Relaxed structures from a DFT study of gaseous Si(O)H; name: hydridooxosilicon

They can include metastable forms and fragments. An ion may have rearranged or come apart. Learned potentials proposed many of the starting structures.

The neutral form of Si(O)H (1 H, 1 O and 1 Si atoms, doublet), relaxed in ωB97X-D3(BJ):
3
pbc="F F F"
Si 0.208 0.432 0.188
O -1.216 0.039 0.554
H 1.008 -0.471 -0.742

The anion of Si(O)H (1 H, 1 O and 1 Si atoms, charge -1, singlet), relaxed in ωB97X-D3(BJ):
3
pbc="F F F"
Si 0.228 0.565 0.194
O -1.181 -0.02 0.538
H 0.953 -0.544 -0.732
